Relaxed crystal structures

BiGaO3 (Pcca), relaxed in r2SCANh:
{"group": "Pcca", "cell": {"a": 5.416, "b": 5.125, "c": 9.961}, "sites": [["Bi", "4d", 0.25, 0, 0.1098], ["Ga", "4e", 0.25, 0.5, 0.3573], ["O", "4c", 0, 0.3645, 0.25], ["O", "8f", 0.098, 0.2308, 0.9483]]}

CaHfO3 (Pnma), relaxed in r2SCANh:
{"group": "Pnma", "cell": {"a": 5.726, "b": 7.959, "c": 5.55}, "sites": [["Ca", "4c", 0.05, 0.25, 0.4871], ["Hf", "4a", 0, 0, 0], ["O", "4c", 0.4615, 0.25, 0.6037], ["O", "8d", 0.2015, 0.5549, 0.6989]]}

MgZrO3 (R-3), relaxed in r2SCANh:
{"group": "R-3", "cell": {"a": 5.324, "c": 14.088}, "sites": [["Mg", "6c", 0, 0, 0.3545], ["Zr", "6c", 0, 0, 0.1415], ["O", "18f", 0.3014, 0.0036, 0.2489]]}

YGaO3 (P63cm), relaxed in r2SCANh:
{"group": "P6_3cm", "cell": {"a": 6.035, "c": 11.603}, "sites": [["Y", "2a", 0, 0, 0], ["Y", "4b", "1/3", "2/3", 0.0407], ["Ga", "6c", 0.3342, 0, 0.2743], ["O", "2a", 0, 0, 0.2956], ["O", "4b", "1/3", "2/3", 0.2569], ["O", "6c", 0.3073, 0, 0.1126], ["O", "6c", 0.3589, 0, 0.4351]]}
